Relaxed structures from a DFT study of these cases:
- a 2-atom Re cluster on bare α-Al2O3(0001)
- a single Re adatom on bare α-Al2O3(0001)
- a 3-atom Re cluster on bare α-Al2O3(0001)
- a 4-atom Re cluster on bare α-Al2O3(0001)
- a 5-atom Re cluster on bare α-Al2O3(0001)
- a 6-atom Re cluster on bare α-Al2O3(0001)

They can include metastable forms and reference structures, such as a clean host or a free molecule. Learned potentials proposed many of the starting structures, and made any amorphous part.

A slab (Al56O84Re2), relaxed in PBEsol with the first 35 atoms held:
142
Lattice="12.5758 0 0 -6.2879 10.891 0 0 0 25.3" pbc="T T F"
Al 0.001 0 2
Al 8.085 1.556 2
Al 3.594 3.112 2
Al -0.897 4.668 2
Al 7.187 6.224 2
Al 2.696 7.78 2
Al -1.796 9.336 2
O 11.002 0.59 2.137
O 1.299 1.069 2.137
O 3.871 1.453 2.137
O 6.511 2.146 2.137
O 9.383 2.625 2.137
O -0.621 3.009 2.137
O 2.019 3.702 2.137
O 4.892 4.181 2.137
O 7.464 4.565 2.137
O -2.472 5.258 2.137
O 0.401 5.737 2.137
O 2.972 6.121 2.137
O 5.612 6.814 2.137
O -4.091 7.293 2.137
O -1.519 7.677 2.137
O 1.121 8.369 2.137
O 3.994 8.848 2.137
O 6.565 9.233 2.137
O -3.37 9.925 2.137
O -0.498 10.404 2.137
O 2.074 10.789 2.137
Al 5.39 1.038 3.002
Al 0.899 2.593 3.002
Al 8.984 4.149 3.002
Al 4.492 5.705 3.002
Al 0.001 7.261 3.002
Al -4.49 8.817 3.002
Al 3.594 10.373 3.002
Al 2.696 0.521 3.294
Al 10.785 2.08 3.297
Al 6.288 3.633 3.298
Al 1.793 5.182 3.296
Al -2.692 6.74 3.297
Al 5.395 8.295 3.295
Al 0.893 9.856 3.287
O 4.273 0.069 4.271
O 6.808 0.565 4.291
O 9.594 0.937 4.291
O -0.227 1.606 4.305
O 2.29 2.117 4.286
O 5.108 2.496 4.295
O 7.868 3.189 4.289
O 10.384 3.672 4.298
O 0.608 4.035 4.286
O 3.38 4.739 4.299
O 5.892 5.235 4.299
O 8.699 5.604 4.3
O -1.118 6.281 4.293
O 1.397 6.768 4.28
O 4.207 7.178 4.312
O 6.969 7.841 4.295
O -3.096 8.335 4.279
O -0.28 8.706 4.272
O 2.494 9.394 4.289
O 5 9.895 4.3
O -4.776 10.267 4.286
Al -1.798 9.332 5.147
Al 8.084 1.592 5.189
Al 3.582 3.114 5.199
Al -0.892 4.66 5.207
Al 7.191 6.226 5.205
Al 2.669 7.754 5.175
Al -6.262 10.882 5.209
Al 3.609 10.38 5.516
Al 5.376 1.059 5.617
Al 0.894 2.597 5.607
Al 8.992 4.165 5.613
Al 4.502 5.703 5.614
Al -0.021 7.236 5.622
Al -4.485 8.808 5.603
O 1.323 8.255 6.431
O -0.686 10.293 6.399
O 8.41 0.077 6.499
O 11.122 0.446 6.55
O 1.102 0.973 6.506
O 3.856 1.68 6.462
O 6.712 2.008 6.507
O 9.194 2.541 6.499
O -0.612 3.21 6.513
O 2.186 3.594 6.508
O 4.719 4.084 6.515
O 7.479 4.764 6.522
O -2.289 5.158 6.524
O 0.219 5.617 6.478
O 2.991 6.354 6.497
O 5.786 6.708 6.519
O 8.311 7.2 6.516
O -1.523 7.902 6.469
O 6.589 9.437 6.501
O -3.2 9.823 6.472
O 3.795 8.868 6.62
Al 0.866 9.838 7.263
Al 2.727 0.531 7.499
Al 10.773 2.101 7.538
Al 6.281 3.595 7.543
Al 1.782 5.192 7.519
Al -2.645 6.761 7.54
Al 5.424 8.292 7.561
Al -1.81 9.363 7.718
Al 8.063 1.548 7.811
Al 3.621 3.087 7.8
Al -0.881 4.718 7.819
Al 7.208 6.21 7.798
Al 2.657 7.75 7.811
Al -6.255 10.886 7.827
Al 3.638 10.35 8.217
O -0.228 8.884 8.493
O 6.903 0.353 8.624
O 9.593 1.106 8.611
O 1.528 6.671 8.634
O -2.15 10.886 8.569
O -0.402 1.526 8.661
O 2.486 1.993 8.667
O 5.133 2.633 8.664
O 7.681 3.055 8.697
O -2.003 3.575 8.677
O 0.628 4.266 8.682
O 3.194 4.628 8.655
O 6.084 5.099 8.677
O 8.733 5.822 8.679
O -1.24 6.251 8.689
O 4.202 7.366 8.666
O 6.807 7.729 8.688
O -2.871 8.251 8.664
O 2.255 9.342 8.66
O 5.194 9.772 8.66
O -4.728 10.481 8.668
Al 0.905 2.598 8.75
Al 8.983 4.147 8.774
Al 4.5 5.699 8.775
Al -4.466 8.812 8.778
Al 5.344 1.022 9.302
Al 0.033 7.274 9.306
Re 0.639 9.706 10.184
Re -0.654 10.633 11.586

A slab (Al56O84Re2), relaxed in rev-vdW-DF2 with the first 35 atoms held:
142
Lattice="12.5758 0 0 -6.2879 10.891 0 0 0 25.3" pbc="T T F"
Al 0.001 0 2
Al 8.085 1.556 2
Al 3.594 3.112 2
Al -0.897 4.668 2
Al 7.187 6.224 2
Al 2.696 7.78 2
Al -1.796 9.336 2
O 11.002 0.59 2.137
O 1.299 1.069 2.137
O 3.871 1.453 2.137
O 6.511 2.146 2.137
O 9.383 2.625 2.137
O -0.621 3.009 2.137
O 2.019 3.702 2.137
O 4.892 4.181 2.137
O 7.464 4.565 2.137
O -2.472 5.258 2.137
O 0.401 5.737 2.137
O 2.972 6.121 2.137
O 5.612 6.814 2.137
O -4.091 7.293 2.137
O -1.519 7.677 2.137
O 1.121 8.369 2.137
O 3.994 8.848 2.137
O 6.565 9.233 2.137
O -3.37 9.925 2.137
O -0.498 10.404 2.137
O 2.074 10.789 2.137
Al 5.39 1.038 3.002
Al 0.899 2.593 3.002
Al 8.984 4.149 3.002
Al 4.492 5.705 3.002
Al 0.001 7.261 3.002
Al -4.49 8.817 3.002
Al 3.594 10.373 3.002
Al 2.696 0.521 3.302
Al 10.785 2.079 3.306
Al 6.288 3.633 3.306
Al 1.794 5.182 3.304
Al -2.693 6.739 3.305
Al 5.395 8.295 3.304
Al 0.893 9.856 3.295
O 4.272 0.069 4.28
O 6.808 0.564 4.3
O 9.595 0.936 4.302
O -0.227 1.606 4.315
O 2.292 2.117 4.296
O 5.108 2.497 4.304
O 7.866 3.187 4.299
O 10.384 3.671 4.306
O 0.608 4.037 4.296
O 3.379 4.739 4.307
O 5.893 5.234 4.308
O 8.699 5.604 4.309
O -1.118 6.281 4.302
O 1.398 6.769 4.289
O 4.207 7.179 4.321
O 6.969 7.84 4.304
O -3.094 8.334 4.289
O -0.281 8.708 4.282
O 2.492 9.394 4.301
O 4.999 9.895 4.311
O -4.776 10.267 4.295
Al 8.084 1.589 5.201
Al 3.583 3.116 5.209
Al -0.893 4.66 5.217
Al 7.192 6.225 5.215
Al 2.67 7.754 5.187
Al -1.799 9.334 5.16
Al -6.262 10.882 5.219
Al 3.61 10.38 5.542
Al 5.376 1.06 5.631
Al 0.895 2.597 5.627
Al 8.991 4.164 5.633
Al 4.502 5.704 5.633
Al -0.021 7.235 5.637
Al -4.484 8.807 5.622
O -0.686 10.296 6.421
O 8.402 0.077 6.519
O 1.108 0.969 6.522
O 3.857 1.679 6.482
O 6.708 2.011 6.527
O 9.194 2.536 6.515
O -0.617 3.211 6.528
O 2.189 3.599 6.524
O 4.72 4.083 6.53
O 7.473 4.763 6.538
O -2.289 5.16 6.539
O 0.22 5.619 6.498
O 2.988 6.353 6.514
O 5.79 6.712 6.534
O 8.314 7.195 6.532
O -1.522 7.9 6.492
O 1.319 8.257 6.452
O 6.586 9.436 6.517
O -3.198 9.824 6.489
O 11.128 0.452 6.569
O 3.799 8.86 6.64
Al 0.863 9.839 7.286
Al 2.727 0.53 7.515
Al 10.774 2.102 7.55
Al 1.783 5.191 7.535
Al 6.279 3.6 7.557
Al -2.648 6.758 7.557
Al 5.427 8.29 7.573
Al -1.812 9.362 7.742
Al 8.061 1.55 7.83
Al 3.619 3.092 7.819
Al -0.883 4.715 7.838
Al 7.209 6.21 7.817
Al 2.66 7.746 7.83
Al -6.251 10.887 7.842
Al 3.64 10.348 8.305
O -0.23 8.883 8.53
O 9.591 1.11 8.643
O -2.149 10.887 8.596
O 6.9 0.359 8.657
O -0.397 1.526 8.687
O 2.484 1.998 8.694
O 5.13 2.638 8.688
O 7.683 3.058 8.725
O -2.007 3.576 8.704
O 0.627 4.259 8.708
O 3.198 4.63 8.686
O 6.079 5.105 8.705
O 8.73 5.814 8.708
O -1.242 6.247 8.714
O 1.526 6.672 8.658
O 4.204 7.362 8.695
O 6.814 7.731 8.714
O -2.876 8.252 8.694
O 2.257 9.334 8.694
O 5.205 9.771 8.691
O -4.729 10.477 8.697
Al 0.905 2.596 8.855
Al 8.983 4.146 8.877
Al 4.498 5.699 8.876
Al -4.465 8.814 8.879
Al 5.339 1.03 9.329
Al 0.03 7.266 9.339
Re 0.633 9.705 10.241
Re -0.68 10.646 11.636

A slab (Al56O84Re2, net moment 2 μB), relaxed in PBEsol with the first 35 atoms held:
142
Lattice="12.5758 0 0 -6.2879 10.891 0 0 0 25.3" pbc="T T F"
Al 0.001 0 2
Al 8.085 1.556 2
Al 3.594 3.112 2
Al -0.897 4.668 2
Al 7.187 6.224 2
Al 2.696 7.78 2
Al -1.796 9.336 2
O 11.002 0.59 2.137
O 1.299 1.069 2.137
O 3.871 1.453 2.137
O 6.511 2.146 2.137
O 9.383 2.625 2.137
O -0.621 3.009 2.137
O 2.019 3.702 2.137
O 4.892 4.181 2.137
O 7.464 4.565 2.137
O -2.472 5.258 2.137
O 0.401 5.737 2.137
O 2.972 6.121 2.137
O 5.612 6.814 2.137
O -4.091 7.293 2.137
O -1.519 7.677 2.137
O 1.121 8.369 2.137
O 3.994 8.848 2.137
O 6.565 9.233 2.137
O -3.37 9.925 2.137
O -0.498 10.404 2.137
O 2.074 10.789 2.137
Al 5.39 1.038 3.002
Al 0.899 2.593 3.002
Al 8.984 4.149 3.002
Al 4.492 5.705 3.002
Al 0.001 7.261 3.002
Al -4.49 8.817 3.002
Al 3.594 10.373 3.002
Al 2.694 0.521 3.298
Al 10.777 2.07 3.298
Al 6.29 3.628 3.297
Al 1.801 5.183 3.296
Al -2.699 6.744 3.286
Al 5.39 8.3 3.294
Al 0.905 9.86 3.296
O 4.277 0.078 4.285
O 6.793 0.563 4.297
O 9.594 0.926 4.287
O -0.211 1.625 4.305
O 2.298 2.121 4.302
O 5.106 2.492 4.3
O 7.866 3.169 4.293
O 10.38 3.658 4.282
O 0.613 4.065 4.315
O 3.374 4.726 4.295
O 5.885 5.223 4.276
O 8.703 5.596 4.272
O -1.099 6.28 4.291
O 1.405 6.781 4.301
O 4.203 7.154 4.285
O 6.967 7.851 4.268
O -3.074 8.344 4.286
O -0.284 8.717 4.285
O 2.47 9.388 4.302
O 4.987 9.896 4.288
O -4.774 10.277 4.296
Al 7.182 6.224 5.142
Al 12.564 -0.001 5.207
Al 8.095 1.549 5.208
Al 3.598 3.112 5.206
Al -0.925 4.643 5.18
Al 2.718 7.772 5.208
Al -1.795 9.368 5.175
Al 0.02 7.27 5.524
Al 5.402 1.058 5.612
Al 0.907 2.586 5.618
Al 8.959 4.127 5.623
Al 4.492 5.694 5.603
Al -4.501 8.843 5.611
Al 3.593 10.377 5.606
O -2.278 5.146 6.442
O 8.291 7.19 6.399
O 8.377 0.102 6.511
O 11.172 0.48 6.512
O 1.13 0.964 6.532
O 3.887 1.652 6.521
O 6.695 2.049 6.527
O 9.203 2.51 6.481
O -0.602 3.241 6.504
O 2.187 3.591 6.525
O 4.711 4.084 6.512
O 7.452 4.79 6.462
O 2.99 6.321 6.502
O 5.777 6.713 6.462
O -1.468 7.858 6.481
O 1.258 8.231 6.536
O 3.8 8.751 6.502
O 6.558 9.456 6.47
O -3.164 9.799 6.492
O -0.676 10.322 6.489
O 0.192 5.758 6.635
Al -2.731 6.737 7.267
Al 2.696 0.473 7.55
Al 10.771 2.076 7.522
Al 6.332 3.648 7.539
Al 5.405 8.309 7.491
Al 0.91 9.883 7.53
Al 1.826 5.179 7.562
Al 7.148 6.24 7.704
Al 8.109 1.619 7.825
Al 3.613 3.093 7.8
Al -0.939 4.642 7.821
Al 2.717 7.773 7.822
Al -1.781 9.351 7.774
Al -6.246 10.851 7.82
Al 0.028 7.23 8.266
O 8.708 5.81 8.501
O 10.51 3.56 8.639
O 6.799 7.755 8.572
O -2.914 8.169 8.569
O -0.269 8.893 8.6
O 6.991 0.468 8.676
O 9.616 1.157 8.684
O -0.391 1.506 8.664
O 2.49 1.975 8.681
O 5.14 2.711 8.681
O 7.751 3.159 8.687
O 0.606 4.254 8.672
O 3.204 4.61 8.692
O 6.09 5.133 8.655
O -1.363 6.225 8.69
O 1.596 6.66 8.664
O 4.242 7.366 8.663
O 2.299 9.307 8.657
O 5.179 9.766 8.668
O -4.732 10.357 8.69
O -2.184 10.839 8.686
Al 5.402 1.04 8.783
Al 0.909 2.587 8.774
Al 4.501 5.699 8.798
Al 3.603 10.38 8.752
Al -4.487 8.699 9.196
Al 9.023 4.21 9.27
Re -2.958 6.665 10.213
Re -3.357 6.901 12.287

A slab (Al56O84Re2, net moment 2 μB), relaxed in rev-vdW-DF2 with the first 35 atoms held:
142
Lattice="12.5758 0 0 -6.2879 10.891 0 0 0 25.3" pbc="T T F"
Al 0.001 0 2
Al 8.085 1.556 2
Al 3.594 3.112 2
Al -0.897 4.668 2
Al 7.187 6.224 2
Al 2.696 7.78 2
Al -1.796 9.336 2
O 11.002 0.59 2.137
O 1.299 1.069 2.137
O 3.871 1.453 2.137
O 6.511 2.146 2.137
O 9.383 2.625 2.137
O -0.621 3.009 2.137
O 2.019 3.702 2.137
O 4.892 4.181 2.137
O 7.464 4.565 2.137
O -2.472 5.258 2.137
O 0.401 5.737 2.137
O 2.972 6.121 2.137
O 5.612 6.814 2.137
O -4.091 7.293 2.137
O -1.519 7.677 2.137
O 1.121 8.369 2.137
O 3.994 8.848 2.137
O 6.565 9.233 2.137
O -3.37 9.925 2.137
O -0.498 10.404 2.137
O 2.074 10.789 2.137
Al 5.39 1.038 3.002
Al 0.899 2.593 3.002
Al 8.984 4.149 3.002
Al 4.492 5.705 3.002
Al 0.001 7.261 3.002
Al -4.49 8.817 3.002
Al 3.594 10.373 3.002
Al 2.694 0.521 3.306
Al 10.777 2.07 3.306
Al 6.29 3.628 3.304
Al 1.801 5.183 3.305
Al -2.698 6.744 3.294
Al 5.39 8.301 3.301
Al 0.904 9.86 3.304
O 4.275 0.076 4.295
O 6.793 0.561 4.305
O 9.594 0.927 4.297
O -0.213 1.626 4.312
O 2.298 2.121 4.31
O 5.105 2.492 4.309
O 7.865 3.169 4.303
O 10.38 3.659 4.292
O 0.613 4.067 4.325
O 3.374 4.726 4.304
O 5.887 5.222 4.288
O 8.701 5.597 4.283
O -1.101 6.28 4.303
O 1.405 6.78 4.313
O 4.205 7.155 4.294
O 6.967 7.85 4.279
O -3.075 8.344 4.295
O -0.283 8.716 4.296
O 2.471 9.388 4.311
O 4.989 9.896 4.298
O -4.775 10.277 4.305
Al 12.565 0.002 5.217
Al 8.092 1.548 5.218
Al 3.597 3.112 5.215
Al -0.925 4.644 5.191
Al 7.182 6.224 5.157
Al 2.718 7.773 5.216
Al -1.794 9.365 5.186
Al 5.399 1.056 5.631
Al 0.907 2.588 5.638
Al 8.959 4.126 5.636
Al 4.493 5.692 5.622
Al 0.021 7.269 5.551
Al -4.501 8.842 5.623
Al 3.594 10.377 5.627
O 8.293 7.19 6.423
O 8.371 0.103 6.525
O 11.177 0.485 6.527
O 1.13 0.963 6.545
O 3.879 1.651 6.536
O 6.695 2.049 6.541
O 9.205 2.509 6.501
O -0.606 3.241 6.52
O 2.191 3.597 6.54
O 4.715 4.079 6.529
O 7.453 4.786 6.486
O -2.28 5.148 6.465
O 2.988 6.32 6.518
O 5.78 6.712 6.482
O -1.475 7.859 6.5
O 3.806 8.747 6.518
O 6.558 9.454 6.491
O -3.168 9.803 6.511
O -0.676 10.317 6.505
O 1.265 8.239 6.552
O 0.198 5.751 6.655
Al -2.733 6.738 7.295
Al 10.771 2.075 7.537
Al 5.408 8.307 7.509
Al 0.909 9.882 7.541
Al 2.694 0.48 7.561
Al 6.327 3.643 7.554
Al 1.829 5.178 7.574
Al 7.15 6.236 7.733
Al 8.105 1.611 7.841
Al 3.613 3.093 7.818
Al -0.937 4.639 7.839
Al 2.723 7.774 7.835
Al -1.784 9.35 7.793
Al -6.251 10.858 7.837
Al 0.031 7.227 8.36
O 8.708 5.804 8.544
O 6.804 7.755 8.603
O -2.92 8.171 8.599
O -0.272 8.895 8.631
O 6.985 0.466 8.703
O 9.614 1.147 8.709
O -0.387 1.51 8.694
O 2.484 1.982 8.708
O 5.135 2.7 8.709
O 7.745 3.148 8.712
O 10.509 3.56 8.665
O 0.606 4.25 8.703
O 3.211 4.611 8.717
O 6.085 5.132 8.686
O -1.361 6.218 8.726
O 1.608 6.659 8.695
O 4.243 7.361 8.692
O 2.303 9.306 8.685
O 5.176 9.772 8.696
O -4.736 10.369 8.715
O -2.182 10.84 8.713
Al 5.401 1.036 8.886
Al 0.907 2.589 8.881
Al 4.502 5.7 8.892
Al 3.602 10.376 8.865
Al -4.488 8.715 9.222
Al 9.016 4.196 9.302
Re -2.956 6.666 10.283
Re -3.298 6.924 12.374

A slab (Al56O84Re3, net moment 1 μB), relaxed in r2SCAN+rVV10 with the first 35 atoms held:
143
Lattice="12.5758 0 0 -6.2879 10.891 0 0 0 25.3" pbc="T T F"
Al 0.001 0 2
Al 8.085 1.556 2
Al 3.594 3.112 2
Al -0.897 4.668 2
Al 7.187 6.224 2
Al 2.696 7.78 2
Al -1.796 9.336 2
O 11.002 0.59 2.137
O 1.299 1.069 2.137
O 3.871 1.453 2.137
O 6.511 2.146 2.137
O 9.383 2.625 2.137
O -0.621 3.009 2.137
O 2.019 3.702 2.137
O 4.892 4.181 2.137
O 7.464 4.565 2.137
O -2.472 5.258 2.137
O 0.401 5.737 2.137
O 2.972 6.121 2.137
O 5.612 6.814 2.137
O -4.091 7.293 2.137
O -1.519 7.677 2.137
O 1.121 8.369 2.137
O 3.994 8.848 2.137
O 6.565 9.233 2.137
O -3.37 9.925 2.137
O -0.498 10.404 2.137
O 2.074 10.789 2.137
Al 5.39 1.038 3.002
Al 0.899 2.593 3.002
Al 8.984 4.149 3.002
Al 4.492 5.705 3.002
Al 0.001 7.261 3.002
Al -4.49 8.817 3.002
Al 3.594 10.373 3.002
Al 2.697 0.521 3.286
Al 10.783 2.069 3.275
Al 6.282 3.632 3.284
Al 1.803 5.186 3.287
Al -2.693 6.748 3.285
Al 5.388 8.298 3.285
Al 0.898 9.851 3.287
O 4.276 0.06 4.287
O 6.781 0.554 4.273
O 9.584 0.943 4.277
O -0.212 1.624 4.266
O 2.305 2.115 4.284
O 5.101 2.489 4.282
O 7.867 3.174 4.273
O 10.383 3.689 4.281
O 0.623 4.049 4.272
O 3.389 4.731 4.275
O 5.909 5.227 4.293
O 8.694 5.604 4.292
O -1.13 6.275 4.304
O 1.394 6.783 4.294
O 4.206 7.149 4.28
O 6.974 7.844 4.277
O -3.086 8.34 4.286
O -0.292 8.706 4.292
O 2.473 9.394 4.285
O 4.991 9.892 4.266
O -4.772 10.268 4.273
Al -6.284 10.889 5.145
Al 8.059 1.54 5.158
Al 3.599 3.12 5.188
Al -0.864 4.657 5.168
Al 7.183 6.249 5.193
Al 2.701 7.769 5.191
Al -1.798 9.337 5.19
Al 8.966 4.16 5.507
Al 5.372 1.033 5.596
Al 0.933 2.589 5.611
Al 4.49 5.701 5.593
Al 0 7.267 5.602
Al -4.486 8.826 5.592
Al 3.58 10.351 5.603
O 11.192 0.484 6.396
O -0.621 3.234 6.421
O 8.365 0.132 6.468
O 1.092 0.964 6.471
O 3.869 1.661 6.489
O 6.677 2.029 6.465
O 9.198 2.572 6.453
O 2.215 3.605 6.454
O 4.714 4.088 6.487
O 7.52 4.748 6.524
O 0.188 5.633 6.486
O 2.982 6.32 6.491
O 5.796 6.695 6.484
O 8.299 7.208 6.481
O -1.513 7.875 6.504
O 1.294 8.265 6.508
O 3.801 8.728 6.451
O 6.572 9.439 6.454
O -3.199 9.819 6.493
O -0.68 10.312 6.496
O -2.389 5.069 6.609
Al 10.802 2.061 7.233
Al 2.663 0.548 7.505
Al 6.265 3.62 7.501
Al 1.798 5.163 7.498
Al -2.704 6.77 7.534
Al 5.373 8.317 7.466
Al 0.934 9.864 7.518
Al 8.065 1.546 7.738
Al 6.276 10.879 7.717
Al 3.548 3.098 7.779
Al -0.852 4.631 7.8
Al 7.177 6.254 7.796
Al 2.706 7.817 7.788
Al -1.791 9.358 7.772
Al 8.987 4.196 8.239
O 9.663 1.119 8.5
O 5.134 9.795 8.536
O 6.971 0.464 8.647
O -0.435 1.575 8.563
O 2.404 2.014 8.615
O 5.096 2.692 8.633
O 7.721 3.086 8.566
O 10.54 3.481 8.632
O 0.646 4.181 8.599
O 3.19 4.631 8.644
O 6.059 5.119 8.622
O 8.7 5.832 8.631
O -1.285 6.171 8.641
O 1.578 6.677 8.631
O 4.222 7.367 8.634
O 6.778 7.78 8.632
O -0.266 8.928 8.642
O -4.802 10.492 8.632
O -2.207 10.872 8.643
O -2.915 8.256 8.651
O 2.364 9.365 8.653
Al 5.385 1.04 8.799
Al 4.484 5.704 8.758
Al 0.001 7.263 8.765
Al -4.496 8.84 8.798
Al 3.664 10.377 9.221
Al 0.93 2.606 9.323
Re 10.819 1.788 10.143
Re 0.003 2.697 11.747
Re 11.869 0.646 11.766

A slab (Al56O84Re3, net moment 1 μB), relaxed in r2SCAN+rVV10 with the first 35 atoms held:
143
Lattice="12.5758 0 0 -6.2879 10.891 0 0 0 25.3" pbc="T T F"
Al 0.001 0 2
Al 8.085 1.556 2
Al 3.594 3.112 2
Al -0.897 4.668 2
Al 7.187 6.224 2
Al 2.696 7.78 2
Al -1.796 9.336 2
O 11.002 0.59 2.137
O 1.299 1.069 2.137
O 3.871 1.453 2.137
O 6.511 2.146 2.137
O 9.383 2.625 2.137
O -0.621 3.009 2.137
O 2.019 3.702 2.137
O 4.892 4.181 2.137
O 7.464 4.565 2.137
O -2.472 5.258 2.137
O 0.401 5.737 2.137
O 2.972 6.121 2.137
O 5.612 6.814 2.137
O -4.091 7.293 2.137
O -1.519 7.677 2.137
O 1.121 8.369 2.137
O 3.994 8.848 2.137
O 6.565 9.233 2.137
O -3.37 9.925 2.137
O -0.498 10.404 2.137
O 2.074 10.789 2.137
Al 5.39 1.038 3.002
Al 0.899 2.593 3.002
Al 8.984 4.149 3.002
Al 4.492 5.705 3.002
Al 0.001 7.261 3.002
Al -4.49 8.817 3.002
Al 3.594 10.373 3.002
Al 2.699 0.52 3.28
Al 10.778 2.077 3.279
Al 6.289 3.631 3.282
Al 1.796 5.187 3.287
Al -2.693 6.744 3.287
Al 5.39 8.295 3.28
Al 0.9 9.853 3.287
O 4.282 0.063 4.282
O 6.788 0.561 4.278
O 9.593 0.934 4.28
O -0.217 1.625 4.265
O 2.302 2.118 4.28
O 5.103 2.492 4.28
O 7.867 3.173 4.28
O 10.382 3.677 4.282
O 0.61 4.049 4.287
O 3.38 4.733 4.279
O 5.896 5.226 4.28
O 8.698 5.598 4.279
O -1.114 6.287 4.295
O 1.402 6.783 4.295
O 4.203 7.152 4.282
O 6.972 7.84 4.279
O -3.085 8.339 4.287
O -0.286 8.714 4.295
O 2.478 9.395 4.287
O 4.99 9.891 4.265
O -4.771 10.267 4.265
Al 0.001 0 5.101
Al 8.081 1.552 5.17
Al 3.593 3.118 5.17
Al -0.902 4.668 5.188
Al 7.192 6.222 5.17
Al 2.699 7.775 5.189
Al -1.794 9.34 5.189
Al 5.4 1.036 5.577
Al 0.901 2.61 5.606
Al 8.98 4.159 5.578
Al 4.486 5.697 5.578
Al 0.001 7.262 5.601
Al -4.477 8.806 5.606
Al 3.578 10.366 5.606
O 11.188 0.482 6.437
O 1.112 0.962 6.436
O 6.565 9.448 6.435
O 8.356 0.117 6.462
O 3.889 1.662 6.467
O 6.679 2.032 6.482
O 9.193 2.538 6.466
O -0.629 3.216 6.465
O 2.212 3.597 6.464
O 4.709 4.09 6.481
O 7.477 4.768 6.481
O -2.309 5.132 6.51
O 0.216 5.637 6.5
O 3 6.325 6.509
O 5.784 6.692 6.465
O 8.299 7.178 6.462
O -1.514 7.887 6.502
O 1.3 8.26 6.501
O 3.82 8.738 6.465
O -3.187 9.829 6.464
O -0.688 10.327 6.51
Al 2.711 0.542 7.395
Al 10.751 2.077 7.394
Al 5.404 8.271 7.396
Al 6.288 3.63 7.476
Al 1.793 5.17 7.501
Al -2.708 6.756 7.503
Al 0.919 9.859 7.502
Al 0 0 7.606
Al 8.093 1.539 7.753
Al 3.575 3.114 7.754
Al -0.878 4.642 7.787
Al 7.198 6.237 7.752
Al 2.711 7.813 7.788
Al -1.83 9.331 7.788
O 6.976 0.451 8.644
O 9.637 1.12 8.575
O -0.413 1.542 8.562
O 2.44 1.987 8.581
O 5.103 2.693 8.614
O 7.694 3.072 8.614
O 0.636 4.192 8.634
O 3.192 4.627 8.644
O 6.069 5.125 8.614
O 8.7 5.814 8.644
O -1.295 6.184 8.639
O 1.583 6.679 8.638
O 6.79 7.78 8.576
O -2.979 8.248 8.636
O -0.285 8.923 8.639
O 2.347 9.35 8.633
O 5.169 9.759 8.567
O -4.746 10.477 8.557
Al 5.393 1.034 8.724
O -2.012 3.527 8.657
Al 8.986 4.152 8.73
Al 4.489 5.705 8.734
O 4.242 7.382 8.655
O -2.225 10.872 8.655
Al 0.001 7.262 8.775
Al 0.947 2.594 9.204
Al -4.521 8.776 9.205
Al 3.573 10.42 9.214
Re 1.291 0.134 10.586
Re 11.804 1.1 10.591
Re 5.733 9.689 10.596
